Relaxed surfaces of WSi2 (I4/mmm)

Miller indices refer to the conventional cell with roughly a = 3.2 Å, c = 7.8 Å. A slab's termination, or an adsorbate's site, needn't be the most stable one. Unless it was free, the lattice is the bulk crystal's, which may come from another functional.

A (110) slab with CO added as an adsorbate (COSi24W12), relaxed in r2SCAN with the first 18 atoms held:
38
Lattice="-6.7442 3.9255 0 -0.0553 -7.8511 0 0 0 21.5531" pbc="T T F"
Si -4.575 -2.593 6.071
Si -0.06 -2.593 6.071
Si -6.739 -1.333 6.071
Si -2.225 -1.333 6.071
Si -2.29 1.333 6.071
Si -4.454 2.593 6.071
W -2.285 -3.926 6.247
W -4.515 0 6.247
W 0 0 6.247
Si -1.164 -4.578 8.379
Si -3.406 -3.273 8.379
W -5.657 -1.963 8.407
W -1.142 -1.963 8.407
Si -3.394 -0.652 8.379
Si -5.635 0.652 8.379
Si -1.121 0.652 8.379
W -3.372 1.963 8.407
Si -5.623 3.273 8.379
W -4.516 0 10.634
Si -2.308 -6.537 10.679
Si -4.546 -5.234 10.679
W -2.277 -3.91 10.661
Si -4.541 -2.617 10.679
Si -6.779 -1.315 10.678
Si -2.279 -1.302 10.669
W -0.01 -0.015 10.662
Si -6.752 1.302 10.67
W -3.425 -5.881 12.81
W -5.664 -1.97 12.81
W -1.145 -1.963 12.88
Si -1.138 -7.198 12.988
Si -1.206 -4.581 12.986
Si -5.699 -4.543 12.987
Si -3.391 -3.31 12.986
Si -3.446 -0.623 12.976
Si -5.586 0.623 12.977
C -1.155 -1.978 14.889
O -1.161 -1.988 16.042
